Relaxed structures from a DFT study of Si at the Σ7 (21-30)[0001] symmetric tilt grain boundary in hcp Ru

They can include metastable forms and reference structures, such as a clean host or a free molecule. Learned potentials proposed many of the starting structures, and made any amorphous part.

A periodic cell (Ru107Si), relaxed in r2SCAN with the first 16 atoms held:
108
Lattice="4.2623 7.1544 0 -4.2623 7.1544 0 0 0 24.4834" pbc="T T T"
Ru 1.066 2.713 0.559
Ru -1.065 4.311 0.594
Ru 1.066 9.867 0.559
Ru -1.065 11.465 0.594
Ru -3.196 7.284 0.99
Ru 1.066 7.285 0.99
Ru -1.065 8.839 1.774
Ru 3.197 8.84 1.774
Ru 1.066 2.329 22.514
Ru 1.066 9.484 22.514
Ru -1.065 6.449 23.426
Ru 3.197 6.448 23.426
Ru 1.066 4.989 23.677
Ru 1.066 12.144 23.677
Ru -1.065 8.812 23.876
Ru 3.197 8.812 23.876
Ru 1.066 4.803 2.081
Ru 1.066 11.958 2.079
Ru -1.064 6.293 2.357
Ru 3.195 6.293 2.357
Ru 1.066 2.212 3.137
Ru 1.065 9.365 3.137
Ru -1.066 3.764 3.31
Ru -1.065 10.918 3.31
Ru -3.197 6.823 3.852
Ru 1.066 6.821 3.862
Ru -1.066 8.336 4.299
Ru 3.197 8.336 4.299
Ru 1.065 4.26 4.791
Ru 1.066 11.413 4.79
Ru -1.064 5.802 5.049
Ru 3.195 5.802 5.05
Ru -3.197 8.844 5.762
Ru 1.065 8.84 5.764
Ru -1.062 3.226 6.01
Ru -1.069 10.38 6.01
Ru -3.197 6.302 6.527
Ru 1.065 6.3 6.548
Ru -1.063 7.816 6.941
Ru 3.194 7.815 6.941
Ru 1.065 3.743 7.488
Ru 1.065 10.904 7.465
Ru -1.058 5.284 7.696
Ru -1.075 12.438 7.696
Ru -3.198 8.334 8.419
Ru 1.065 8.327 8.425
Ru -1.071 2.702 8.68
Ru -1.061 9.856 8.68
Ru -3.197 5.795 9.103
Ru 1.065 5.82 9.199
Ru -1.068 7.308 9.622
Ru 3.197 7.309 9.621
Ru 1.065 3.131 10.162
Ru 1.066 10.296 10.176
Ru -1.107 4.74 10.282
Ru -1.026 11.894 10.281
Ru -3.197 7.871 11.286
Ru 1.065 7.761 11.366
Ru -1.087 2.136 11.477
Si 1.065 5.253 11.535
Ru -1.046 9.291 11.476
Ru -3.199 5.48 11.597
Ru 1.065 2.889 12.832
Ru -1.102 4.485 12.769
Ru -1.031 11.639 12.77
Ru 1.064 10.061 12.854
Ru -1.111 7.099 13.216
Ru 3.24 7.097 13.218
Ru 1.064 5.572 13.85
Ru -3.197 5.525 13.999
Ru -1.063 2.397 14.314
Ru -1.069 9.551 14.314
Ru -3.198 8.059 14.568
Ru 1.064 8.054 14.552
Ru -1.057 4.977 15.331
Ru -1.076 12.133 15.331
Ru 1.065 3.447 15.506
Ru 1.064 10.59 15.54
Ru -1.062 7.504 16.053
Ru 3.192 7.505 16.052
Ru -3.197 5.986 16.511
Ru 1.065 5.981 16.477
Ru -1.061 2.911 16.995
Ru -1.072 10.065 16.995
Ru -3.197 8.522 17.252
Ru 1.065 8.517 17.254
Ru -1.063 5.465 17.958
Ru 3.193 5.464 17.958
Ru 1.065 3.932 18.215
Ru 1.065 11.084 18.215
Ru -1.067 8 18.739
Ru 3.197 8 18.739
Ru 1.065 6.472 19.135
Ru -3.197 6.472 19.15
Ru -1.066 3.393 19.675
Ru -1.066 10.548 19.675
Ru 1.065 1.865 19.899
Ru 1.066 9.015 19.9
Ru -1.064 5.933 20.624
Ru 3.195 5.933 20.625
Ru 1.065 4.401 20.907
Ru 1.066 11.556 20.911
Ru -1.065 8.493 21.335
Ru 3.197 8.493 21.335
Ru -3.197 6.969 21.785
Ru 1.066 6.97 21.786
Ru -1.065 3.91 22.395
Ru -1.065 11.064 22.395

A periodic cell (Ru107Si), relaxed in r2SCAN with the first 16 atoms held:
108
Lattice="4.2623 7.1544 0 -4.2623 7.1544 0 0 0 24.4834" pbc="T T T"
Ru 1.066 2.713 0.559
Ru -1.065 4.311 0.594
Ru 1.066 9.867 0.559
Ru -1.065 11.465 0.594
Ru -3.196 7.284 0.99
Ru 1.066 7.285 0.99
Ru -1.065 8.839 1.774
Ru 3.197 8.84 1.774
Ru 1.066 2.329 22.514
Ru 1.066 9.484 22.514
Ru -1.065 6.449 23.426
Ru 3.197 6.448 23.426
Ru 1.066 4.989 23.677
Ru 1.066 12.144 23.677
Ru -1.065 8.812 23.876
Ru 3.197 8.812 23.876
Ru 1.066 4.814 2.077
Ru 1.067 11.969 2.075
Ru -1.065 6.303 2.348
Ru 3.197 6.303 2.348
Ru 1.066 2.24 3.137
Ru 1.066 9.393 3.138
Ru -1.065 3.786 3.311
Ru -1.065 10.941 3.311
Ru -3.196 6.85 3.844
Ru 1.066 6.852 3.845
Ru -1.065 8.37 4.3
Ru 3.198 8.37 4.299
Ru 1.066 4.299 4.789
Ru 1.067 11.454 4.787
Ru -1.063 5.843 5.052
Ru 3.196 5.843 5.053
Ru -3.196 8.889 5.757
Ru 1.066 8.886 5.753
Ru -1.065 3.269 6.003
Ru -1.064 10.423 6.003
Ru -3.196 6.355 6.534
Ru 1.066 6.354 6.548
Ru -1.065 7.881 6.945
Ru 3.198 7.88 6.945
Ru 1.066 3.803 7.462
Ru 1.066 10.956 7.461
Ru -1.063 5.332 7.695
Ru -1.067 12.486 7.695
Ru -3.196 8.416 8.428
Ru 1.066 8.407 8.428
Ru -1.06 2.79 8.697
Ru -1.069 9.945 8.697
Ru -3.195 5.851 9.125
Ru 1.067 5.849 9.159
Ru -1.066 7.369 9.587
Ru 3.199 7.369 9.587
Ru 1.066 3.297 10.188
Ru 1.067 10.442 10.16
Ru -1.06 4.848 10.309
Ru -1.07 12.002 10.308
Ru -3.196 7.925 11.228
Ru 1.067 7.885 11.18
Ru -1.062 2.208 11.433
Ru -1.067 9.363 11.433
Ru -3.196 5.516 11.636
Ru 1.067 5.513 11.761
Ru 1.067 2.89 12.844
Ru -1.109 4.458 12.838
Ru 1.066 10.033 12.819
Ru -1.021 11.613 12.839
Ru -1.14 7.062 13.155
Ru 3.27 7.063 13.152
Ru -3.196 5.489 14.016
Si 1.065 5.487 14.09
Ru -1.08 2.333 14.295
Ru -1.049 9.486 14.294
Ru -3.197 8.033 14.544
Ru 1.066 7.965 14.518
Ru -1.081 4.904 15.352
Ru -1.05 12.059 15.351
Ru 1.066 3.324 15.533
Ru 1.065 10.497 15.537
Ru -1.066 7.453 16.045
Ru 3.198 7.454 16.045
Ru -3.196 5.943 16.527
Ru 1.066 5.957 16.486
Ru -1.064 2.86 17.006
Ru -1.066 10.014 17.006
Ru -3.196 8.479 17.245
Ru 1.066 8.463 17.248
Ru -1.06 5.432 17.968
Ru 3.192 5.432 17.969
Ru 1.066 3.892 18.204
Ru 1.066 11.053 18.215
Ru -1.066 7.96 18.742
Ru 3.197 7.961 18.742
Ru 1.066 6.437 19.145
Ru -3.197 6.439 19.159
Ru -1.065 3.365 19.673
Ru -1.066 10.519 19.672
Ru 1.066 1.832 19.901
Ru 1.066 8.985 19.897
Ru -1.065 5.91 20.632
Ru 3.196 5.91 20.632
Ru 1.066 4.382 20.91
Ru 1.066 11.535 20.909
Ru -1.065 8.474 21.339
Ru 3.198 8.474 21.339
Ru -3.196 6.957 21.787
Ru 1.066 6.955 21.782
Ru -1.065 3.902 22.399
Ru -1.065 11.056 22.4

A periodic cell (Ru107Si), relaxed in r2SCAN with the first 16 atoms held:
108
Lattice="4.2623 7.1544 0 -4.2623 7.1544 0 0 0 24.4834" pbc="T T T"
Ru 1.066 2.713 0.559
Ru -1.065 4.311 0.594
Ru 1.066 9.867 0.559
Ru -1.065 11.465 0.594
Ru -3.196 7.284 0.99
Ru 1.066 7.285 0.99
Ru -1.065 8.839 1.774
Ru 3.197 8.84 1.774
Ru 1.066 2.329 22.514
Ru 1.066 9.484 22.514
Ru -1.065 6.449 23.426
Ru 3.197 6.448 23.426
Ru 1.066 4.989 23.677
Ru 1.066 12.144 23.677
Ru -1.065 8.812 23.876
Ru 3.197 8.812 23.876
Ru 1.066 4.805 2.075
Ru 1.066 11.96 2.071
Ru -1.065 6.293 2.342
Ru 3.196 6.293 2.342
Ru 1.066 2.214 3.135
Ru 1.066 9.367 3.134
Ru -1.066 3.767 3.303
Ru -1.065 10.921 3.302
Ru -3.196 6.825 3.835
Ru 1.066 6.825 3.842
Ru -1.064 8.336 4.294
Ru 3.197 8.336 4.294
Ru 1.066 4.269 4.773
Ru 1.066 11.42 4.775
Ru -1.063 5.809 5.033
Ru 3.196 5.809 5.033
Ru -3.196 8.843 5.748
Ru 1.066 8.841 5.753
Ru -1.067 3.227 5.993
Ru -1.063 10.382 5.993
Ru -3.196 6.313 6.509
Ru 1.066 6.314 6.518
Ru -1.06 7.827 6.942
Ru 3.192 7.826 6.942
Ru 1.066 3.748 7.451
Ru 1.066 10.904 7.457
Ru -1.064 5.277 7.656
Ru -1.065 12.432 7.656
Ru -3.196 8.358 8.391
Ru 1.066 8.359 8.455
Ru -1.071 2.724 8.681
Ru -1.059 9.878 8.681
Ru -3.194 5.771 9.054
Ru 1.067 5.799 9.098
Ru -1.103 7.304 9.677
Ru 3.237 7.303 9.679
Ru 1.066 3.269 10.12
Ru 1.066 10.38 10.161
Ru -1.064 4.773 10.257
Ru -1.067 11.927 10.256
Si -3.196 8.136 11.117
Ru 1.066 7.93 11.305
Ru -1.073 2.216 11.467
Ru -3.206 5.815 11.545
Ru -1.058 9.371 11.468
Ru 1.065 5.527 11.6
Ru -1.083 4.535 12.783
Ru 1.066 10.096 12.849
Ru -1.048 11.69 12.784
Ru 1.066 2.979 12.872
Ru -1.055 7.083 13.232
Ru 3.187 7.082 13.235
Ru -3.195 5.531 13.976
Ru 1.066 5.514 13.999
Ru -1.064 2.417 14.303
Ru -1.067 9.571 14.302
Ru -3.197 8.077 14.605
Ru 1.065 8.085 14.56
Ru -1.072 4.97 15.365
Ru -1.059 12.125 15.364
Ru 1.066 10.588 15.538
Ru 1.066 3.431 15.552
Ru -1.059 7.515 16.06
Ru 3.192 7.515 16.06
Ru -3.196 5.995 16.507
Ru 1.066 5.996 16.517
Ru -1.068 2.908 17.017
Ru -1.062 10.062 17.017
Ru -3.196 8.515 17.266
Ru 1.066 8.518 17.267
Ru -1.066 5.47 17.974
Ru 3.198 5.47 17.974
Ru 1.066 3.936 18.23
Ru 1.066 11.089 18.229
Ru -1.065 8 18.751
Ru 3.196 8 18.751
Ru -3.196 6.474 19.161
Ru 1.066 6.472 19.163
Ru -1.066 3.396 19.683
Ru -1.065 10.55 19.683
Ru 1.066 1.865 19.907
Ru 1.066 9.02 19.906
Ru -1.066 5.932 20.64
Ru 3.197 5.932 20.64
Ru 1.066 4.403 20.918
Ru 1.066 11.557 20.917
Ru -1.065 8.493 21.341
Ru 3.197 8.493 21.341
Ru -3.196 6.971 21.794
Ru 1.066 6.971 21.794
Ru -1.065 3.909 22.4
Ru -1.065 11.063 22.401

A periodic cell (Ru107Si), relaxed in r2SCAN with the first 16 atoms held:
108
Lattice="4.2623 7.1544 0 -4.2623 7.1544 0 0 0 24.4834" pbc="T T T"
Ru 1.066 2.713 0.559
Ru -1.065 4.311 0.594
Ru 1.066 9.867 0.559
Ru -1.065 11.465 0.594
Ru -3.196 7.284 0.99
Ru 1.066 7.285 0.99
Ru -1.065 8.839 1.774
Ru 3.197 8.84 1.774
Ru 1.066 2.329 22.514
Ru 1.066 9.484 22.514
Ru -1.065 6.449 23.426
Ru 3.197 6.448 23.426
Ru 1.066 4.989 23.677
Ru 1.066 12.144 23.677
Ru -1.065 8.812 23.876
Ru 3.197 8.812 23.876
Ru 1.067 4.812 2.075
Ru 1.066 11.967 2.075
Ru -1.065 6.303 2.348
Ru 3.197 6.302 2.346
Ru 1.066 2.237 3.135
Ru 1.066 9.391 3.135
Ru -1.066 3.784 3.309
Ru -1.066 10.938 3.311
Ru -3.198 6.848 3.845
Ru 1.067 6.848 3.845
Ru -1.065 8.368 4.297
Ru 3.197 8.367 4.297
Ru 1.066 4.296 4.785
Ru 1.066 11.451 4.786
Ru -1.065 5.84 5.045
Ru 3.197 5.838 5.053
Ru -3.197 8.884 5.751
Ru 1.066 8.884 5.751
Ru -1.065 3.265 6.002
Ru -1.065 10.421 6.002
Ru -3.198 6.35 6.533
Ru 1.066 6.35 6.533
Ru -1.065 7.877 6.941
Ru 3.197 7.875 6.941
Ru 1.067 3.8 7.459
Ru 1.063 10.954 7.46
Ru -1.065 5.33 7.686
Ru -1.065 12.479 7.708
Ru -3.198 8.406 8.416
Ru 1.066 8.406 8.417
Ru -1.066 2.779 8.692
Ru -1.066 9.941 8.706
Ru -3.21 5.85 9.126
Ru 1.08 5.849 9.126
Ru -1.065 7.372 9.588
Ru 3.197 7.379 9.587
Ru 1.054 3.276 10.172
Ru 1.077 10.429 10.172
Ru -1.066 4.852 10.274
Ru -1.066 11.975 10.376
Ru -3.19 7.898 11.205
Ru 1.06 7.898 11.206
Ru -1.066 2.196 11.429
Ru -1.066 9.368 11.407
Ru -3.167 5.493 11.641
Ru 1.035 5.493 11.641
Ru 1.046 2.896 12.837
Ru -1.066 4.463 12.81
Ru 1.085 10.05 12.837
Si -1.066 11.602 12.834
Ru 3.196 7.045 13.113
Ru -1.066 7.072 13.149
Ru -3.152 5.479 14.012
Ru 1.02 5.479 14.012
Ru -1.066 2.312 14.302
Ru -1.066 9.509 14.325
Ru -3.195 8.008 14.534
Ru 1.063 8.008 14.534
Ru -1.065 12.066 15.303
Ru -1.066 4.923 15.386
Ru 1.054 3.376 15.529
Ru 1.076 10.531 15.528
Ru -1.066 7.475 16.037
Ru 3.196 7.463 16.04
Ru -3.203 5.946 16.52
Ru 1.072 5.946 16.521
Ru -1.066 2.864 17.002
Ru -1.066 10.022 16.986
Ru -3.2 8.474 17.259
Ru 1.069 8.475 17.259
Ru -1.066 5.431 17.977
Ru 3.197 5.429 17.958
Ru 1.068 3.897 18.219
Ru 1.063 11.052 18.22
Ru -1.066 7.965 18.741
Ru 3.197 7.964 18.741
Ru -3.196 6.443 19.154
Ru 1.065 6.443 19.154
Ru -1.066 3.365 19.677
Ru -1.066 10.522 19.679
Ru 1.066 1.833 19.902
Ru 1.065 8.987 19.902
Ru -1.066 5.914 20.633
Ru 3.196 5.911 20.622
Ru 1.064 4.385 20.91
Ru 1.067 11.54 20.91
Ru -1.065 8.476 21.34
Ru 3.197 8.476 21.34
Ru -3.199 6.957 21.788
Ru 1.069 6.957 21.788
Ru -1.065 3.903 22.397
Ru -1.065 11.059 22.395

A periodic cell (Ru108Si), relaxed in r2SCAN with the first 16 atoms held:
109
Lattice="4.2623 7.1544 0 -4.2623 7.1544 0 0 0 24.4834" pbc="T T T"
Ru 1.066 2.713 0.559
Ru -1.065 4.311 0.594
Ru 1.066 9.867 0.559
Ru -1.065 11.465 0.594
Ru -3.196 7.284 0.99
Ru 1.066 7.285 0.99
Ru -1.065 8.839 1.774
Ru 3.197 8.84 1.774
Ru 1.066 2.329 22.514
Ru 1.066 9.484 22.514
Ru -1.065 6.449 23.426
Ru 3.197 6.448 23.426
Ru 1.066 4.989 23.677
Ru 1.066 12.144 23.677
Ru -1.065 8.812 23.876
Ru 3.197 8.812 23.876
Ru 1.068 4.812 2.054
Ru 1.068 11.967 2.054
Ru -1.063 6.297 2.323
Ru 3.199 6.296 2.323
Ru 1.069 2.225 3.11
Ru 1.067 9.379 3.11
Ru -1.062 3.781 3.28
Ru -1.062 10.932 3.279
Ru -3.19 6.834 3.81
Ru 1.069 6.835 3.81
Ru -1.06 8.345 4.264
Ru 3.202 8.35 4.257
Ru 1.072 4.279 4.752
Ru 1.071 11.434 4.752
Ru -1.059 5.819 5.007
Ru 3.204 5.817 5
Ru -3.184 8.869 5.699
Ru 1.068 8.869 5.699
Ru -1.058 3.246 5.956
Ru -1.058 10.399 5.954
Ru -3.191 6.323 6.482
Ru 1.076 6.322 6.482
Ru 3.206 7.857 6.81
Ru -1.057 7.844 6.878
Ru 1.078 3.768 7.412
Ru 1.071 10.921 7.413
Ru -1.057 5.305 7.643
Ru -1.055 12.456 7.644
Ru -3.172 8.362 8.334
Ru 1.062 8.363 8.33
Ru -1.053 2.723 8.623
Ru -1.053 9.868 8.613
Ru -3.168 5.81 9.084
Ru 1.058 5.806 9.077
Ru 3.202 7.373 9.358
Ru -1.048 7.322 9.501
Ru 1.075 3.214 10.118
Ru 1.081 10.364 10.116
Ru -1.046 4.743 10.229
Ru -1.057 11.875 10.217
Ru -3.104 7.853 11.125
Ru 1.035 7.851 11.156
Ru -1.05 2.185 11.406
Ru -1.047 9.376 11.403
Si 3.271 6.7 11.497
Ru -3.081 5.402 11.611
Ru 0.992 5.434 11.617
Ru 1.07 2.835 12.841
Ru -1.051 4.409 12.84
Ru 1.072 9.993 12.843
Ru -1.062 11.624 12.823
Ru -1.082 7.011 13.256
Ru 3.119 7.045 13.661
Ru -3.181 5.478 14.031
Ru 1.03 5.462 14.043
Ru -1.076 9.521 14.341
Ru -1.068 2.368 14.393
Ru -3.188 8.018 14.687
Ru 1.017 8.032 14.705
Ru -1.078 4.936 15.408
Ru -1.075 12.112 15.389
Ru 1.069 3.403 15.587
Ru 1.045 10.563 15.582
Ru -1.077 7.478 16.142
Ru 3.191 7.497 16.246
Ru -3.207 5.968 16.562
Ru 1.051 5.968 16.562
Ru -1.075 2.881 17.055
Ru -1.074 10.03 17.054
Ru -3.194 8.499 17.328
Ru 1.048 8.5 17.332
Ru -1.074 5.443 18.016
Ru 3.188 5.443 18.018
Ru 1.061 3.908 18.262
Ru 1.056 11.063 18.262
Ru -1.073 7.979 18.791
Ru 3.189 7.986 18.813
Ru -3.202 6.456 19.197
Ru 1.058 6.457 19.197
Ru -1.071 3.384 19.72
Ru -1.071 10.535 19.716
Ru 1.062 1.852 19.943
Ru 1.059 9.007 19.944
Ru -1.07 5.923 20.667
Ru 3.192 5.922 20.667
Ru 1.063 4.396 20.938
Ru 1.061 11.551 20.939
Ru -1.069 8.477 21.366
Ru 3.194 8.48 21.371
Ru -3.2 6.965 21.817
Ru 1.063 6.965 21.818
Ru -1.067 3.901 22.411
Ru -1.067 11.056 22.413

A periodic cell (Ru107Si), relaxed in r2SCAN with the first 16 atoms held:
108
Lattice="4.2623 7.1544 0 -4.2623 7.1544 0 0 0 24.4834" pbc="T T T"
Ru 1.066 2.713 0.559
Ru -1.065 4.311 0.594
Ru 1.066 9.867 0.559
Ru -1.065 11.465 0.594
Ru -3.196 7.284 0.99
Ru 1.066 7.285 0.99
Ru -1.065 8.839 1.774
Ru 3.197 8.84 1.774
Ru 1.066 2.329 22.514
Ru 1.066 9.484 22.514
Ru -1.065 6.449 23.426
Ru 3.197 6.448 23.426
Ru 1.066 4.989 23.677
Ru 1.066 12.144 23.677
Ru -1.065 8.812 23.876
Ru 3.197 8.812 23.876
Ru 1.066 4.808 2.075
Ru 1.067 11.963 2.075
Ru -1.065 6.298 2.347
Ru 3.197 6.296 2.352
Ru 1.067 2.221 3.133
Ru 1.065 9.375 3.133
Ru -1.065 3.772 3.307
Ru -1.066 10.928 3.305
Ru -3.197 6.834 3.843
Ru 1.067 6.834 3.843
Ru -1.065 8.348 4.295
Ru 3.197 8.347 4.295
Ru 1.068 4.278 4.781
Ru 1.065 11.433 4.782
Ru -1.064 5.819 5.036
Ru 3.197 5.82 5.054
Ru -3.199 8.861 5.749
Ru 1.069 8.861 5.749
Ru -1.065 3.245 6.001
Ru -1.065 10.4 6.011
Ru -3.197 6.325 6.519
Ru 1.066 6.325 6.52
Ru -1.065 7.863 6.949
Ru 3.198 7.846 6.953
Ru 1.057 3.776 7.456
Ru 1.075 10.93 7.456
Ru -1.065 5.302 7.659
Ru -1.065 12.448 7.694
Ru -3.194 8.371 8.417
Ru 1.064 8.372 8.417
Ru -1.065 2.709 8.681
Ru -1.065 9.901 8.671
Ru -3.17 5.814 9.099
Ru 1.042 5.813 9.099
Ru -1.065 7.346 9.602
Ru 3.197 7.353 9.632
Ru 1.058 3.255 10.171
Ru 1.075 10.409 10.171
Si -1.066 11.906 10.213
Ru -1.066 4.803 10.254
Ru -3.189 7.911 11.242
Ru 1.059 7.911 11.243
Ru -1.065 2.19 11.471
Ru -1.066 9.302 11.466
Ru -3.177 5.514 11.607
Ru 1.042 5.514 11.608
Ru -1.066 11.65 12.695
Ru 1.057 2.891 12.838
Ru -1.066 4.499 12.792
Ru 1.075 10.046 12.838
Ru -1.066 7.072 13.191
Ru 3.197 7.072 13.223
Ru -3.224 5.499 13.993
Ru 1.094 5.5 13.994
Ru -1.065 2.387 14.3
Ru -1.065 9.54 14.291
Ru -3.2 8.045 14.565
Ru 1.068 8.045 14.565
Ru -1.065 12.099 15.347
Ru -1.066 4.955 15.355
Ru 1.067 3.408 15.532
Ru 1.064 10.562 15.532
Ru -1.065 7.494 16.055
Ru 3.197 7.493 16.061
Ru -3.195 5.974 16.513
Ru 1.065 5.973 16.514
Ru -1.065 2.89 17.005
Ru -1.065 10.043 17.005
Ru -3.197 8.5 17.264
Ru 1.066 8.5 17.264
Ru -1.065 5.453 17.971
Ru 3.197 5.451 17.964
Ru 1.065 3.918 18.222
Ru 1.067 11.072 18.222
Ru -1.066 7.986 18.745
Ru 3.197 7.986 18.745
Ru -3.198 6.459 19.155
Ru 1.067 6.458 19.155
Ru -1.066 3.382 19.68
Ru -1.066 10.537 19.677
Ru 1.066 1.852 19.903
Ru 1.066 9.006 19.903
Ru -1.065 5.924 20.635
Ru 3.197 5.923 20.637
Ru 1.066 4.394 20.912
Ru 1.065 11.548 20.912
Ru -1.065 8.486 21.34
Ru 3.198 8.484 21.34
Ru -3.196 6.965 21.791
Ru 1.066 6.965 21.791
Ru -1.065 3.907 22.398
Ru -1.065 11.06 22.398

A periodic cell (Ru107Si), relaxed in r2SCAN with the first 16 atoms held:
108
Lattice="4.2623 7.1544 0 -4.2623 7.1544 0 0 0 24.4834" pbc="T T T"
Ru 1.066 2.713 0.559
Ru -1.065 4.311 0.594
Ru 1.066 9.867 0.559
Ru -1.065 11.465 0.594
Ru -3.196 7.284 0.99
Ru 1.066 7.285 0.99
Ru -1.065 8.839 1.774
Ru 3.197 8.84 1.774
Ru 1.066 2.329 22.514
Ru 1.066 9.484 22.514
Ru -1.065 6.449 23.426
Ru 3.197 6.448 23.426
Ru 1.066 4.989 23.677
Ru 1.066 12.144 23.677
Ru -1.065 8.812 23.876
Ru 3.197 8.812 23.876
Ru 1.066 4.815 2.067
Ru 1.066 11.969 2.067
Ru -1.065 6.301 2.337
Ru 3.197 6.302 2.338
Ru 1.066 2.236 3.127
Ru 1.066 9.391 3.128
Ru -1.065 3.785 3.301
Ru -1.065 10.939 3.3
Ru -3.196 6.848 3.828
Ru 1.066 6.848 3.829
Ru -1.065 8.366 4.287
Ru 3.198 8.365 4.287
Ru 1.067 4.295 4.773
Ru 1.066 11.45 4.773
Ru -1.065 5.837 5.029
Ru 3.198 5.838 5.029
Ru -3.196 8.883 5.737
Ru 1.067 8.882 5.737
Ru -1.065 3.263 5.984
Ru -1.065 10.416 5.984
Ru -3.196 6.35 6.511
Ru 1.065 6.35 6.511
Ru -1.065 7.876 6.922
Ru 3.197 7.872 6.92
Ru 1.065 3.794 7.442
Ru 1.066 10.949 7.442
Ru -1.064 5.33 7.667
Ru -1.065 12.48 7.667
Ru -3.196 8.407 8.398
Ru 1.066 8.407 8.398
Ru -1.065 2.771 8.672
Ru -1.065 9.939 8.678
Ru -3.195 5.842 9.094
Ru 1.066 5.842 9.094
Ru -1.065 7.358 9.548
Ru 3.198 7.361 9.536
Ru 1.068 3.268 10.155
Ru 1.065 10.422 10.155
Ru -1.065 4.823 10.27
Ru -1.065 11.981 10.274
Ru -3.167 7.878 11.188
Ru 1.038 7.879 11.188
Ru -1.064 2.163 11.441
Ru -1.065 9.406 11.426
Ru -3.172 5.535 11.619
Ru 1.04 5.537 11.619
Ru 1.079 2.895 12.832
Ru -1.065 4.453 12.795
Ru 1.054 10.049 12.833
Ru -1.065 11.77 12.826
Si 3.198 7.208 13.041
Ru -1.065 7.048 13.226
Ru -3.17 5.52 14.03
Ru 1.042 5.52 14.03
Ru -1.066 2.312 14.272
Ru -1.065 9.538 14.3
Ru -3.187 7.992 14.561
Ru 1.056 7.992 14.562
Ru -1.065 4.915 15.37
Ru -1.065 12.071 15.41
Ru 1.062 3.374 15.538
Ru 1.069 10.529 15.538
Ru 3.197 7.446 16.147
Ru -1.065 7.473 16.065
Ru -3.182 5.951 16.546
Ru 1.052 5.95 16.547
Ru -1.065 2.859 17.014
Ru -1.065 10.036 17.007
Ru -3.191 8.489 17.276
Ru 1.061 8.489 17.276
Ru -1.065 5.436 17.991
Ru 3.197 5.434 17.997
Ru 1.064 3.899 18.233
Ru 1.069 11.053 18.233
Ru 3.197 7.971 18.748
Ru -1.066 7.97 18.76
Ru -3.192 6.446 19.175
Ru 1.062 6.446 19.175
Ru -1.065 3.369 19.689
Ru -1.065 10.521 19.69
Ru 1.065 1.835 19.912
Ru 1.067 8.99 19.912
Ru -1.065 5.915 20.648
Ru 3.197 5.915 20.651
Ru 1.066 4.387 20.919
Ru 1.065 11.541 20.92
Ru -1.065 8.478 21.347
Ru 3.197 8.475 21.349
Ru -3.196 6.96 21.801
Ru 1.066 6.96 21.801
Ru -1.065 3.903 22.401
Ru -1.065 11.057 22.402

A slab (Ru107Si, net moment 3.9 μB), relaxed in r2SCAN with the first 16 atoms held:
108
Lattice="4.2623 7.1544 0 -4.2623 7.1544 0 0 0 36.46" pbc="T T F"
Ru 1.067 2.347 16.278
Ru 1.067 9.502 16.278
Ru -1.064 6.462 17.182
Ru 3.198 6.462 17.182
Ru 1.067 4.999 17.436
Ru 1.067 12.153 17.436
Ru -1.064 8.826 17.639
Ru 3.198 8.826 17.639
Ru 1.067 2.718 18.807
Ru -1.064 4.32 18.838
Ru 1.067 9.873 18.807
Ru -1.064 11.473 18.838
Ru -3.195 7.293 19.244
Ru 1.067 7.293 19.244
Ru -1.064 8.841 20.022
Ru 3.198 8.842 20.022
Ru -1.04 4.408 6.515
Ru -1.087 11.562 6.515
Ru 1.068 10.011 6.76
Si 1.068 3.057 6.95
Ru -1.054 6.905 7.324
Ru 3.189 6.905 7.324
Ru -3.195 5.426 7.552
Ru 1.068 5.483 7.62
Ru -1.046 2.336 8.11
Ru -1.081 9.49 8.11
Ru -3.195 7.985 8.401
Ru 1.068 8.001 8.425
Ru -1.081 4.936 9.036
Ru -1.046 12.09 9.036
Ru 1.068 10.551 9.304
Ru 1.068 3.431 9.383
Ru -1.065 7.463 9.896
Ru 3.2 7.463 9.896
Ru 1.068 5.947 10.222
Ru -3.195 5.961 10.206
Ru -1.067 2.871 10.795
Ru -1.06 10.026 10.795
Ru -3.195 8.492 11.049
Ru 1.067 8.493 11.065
Ru -1.066 5.439 11.722
Ru 3.201 5.439 11.722
Ru 1.067 3.908 12.008
Ru 1.067 11.058 11.987
Ru -1.065 7.977 12.534
Ru 3.2 7.977 12.534
Ru -3.195 6.449 12.913
Ru 1.067 6.456 12.916
Ru -1.067 3.382 13.45
Ru -1.061 10.537 13.45
Ru 1.067 1.85 13.681
Ru 1.067 9.003 13.683
Ru -1.065 5.926 14.39
Ru 3.2 5.926 14.39
Ru 1.067 4.397 14.676
Ru 1.067 11.557 14.682
Ru -1.065 8.485 15.118
Ru 3.2 8.485 15.118
Ru -3.195 6.969 15.552
Ru 1.067 6.969 15.554
Ru -1.064 3.915 16.166
Ru -1.064 11.069 16.166
Ru 1.067 4.814 20.315
Ru 1.067 11.969 20.314
Ru -1.064 6.302 20.596
Ru 3.198 6.302 20.596
Ru 1.067 2.235 21.374
Ru 1.067 9.39 21.374
Ru -1.064 3.785 21.546
Ru -1.064 10.939 21.546
Ru -3.195 6.844 22.091
Ru 1.067 6.844 22.091
Ru -1.064 8.361 22.53
Ru 3.198 8.361 22.53
Ru 1.067 4.295 23.026
Ru 1.067 11.45 23.026
Ru -1.064 5.834 23.304
Ru 3.198 5.834 23.304
Ru -3.195 8.876 23.977
Ru 1.067 8.877 23.977
Ru -1.064 3.265 24.227
Ru -1.064 10.419 24.227
Ru -3.196 6.338 24.779
Ru 1.067 6.338 24.779
Ru -1.064 7.859 25.15
Ru 3.198 7.859 25.15
Ru 1.067 3.782 25.695
Ru 1.067 10.937 25.695
Ru -1.064 5.308 25.961
Ru -1.064 12.463 25.961
Ru -3.195 8.408 26.613
Ru 1.067 8.408 26.613
Ru -1.064 2.784 26.908
Ru -1.064 9.938 26.908
Ru -3.196 5.825 27.437
Ru 1.067 5.825 27.437
Ru -1.064 7.339 27.794
Ru 3.198 7.339 27.794
Ru 1.067 3.286 28.35
Ru 1.067 10.441 28.35
Ru -1.064 4.812 28.642
Ru -1.064 11.966 28.642
Ru -3.195 7.73 29.193
Ru 1.067 7.73 29.193
Ru -1.064 2.219 29.443
Ru -1.064 9.373 29.443
Ru -3.195 5.499 29.958
Ru 1.067 5.499 29.958
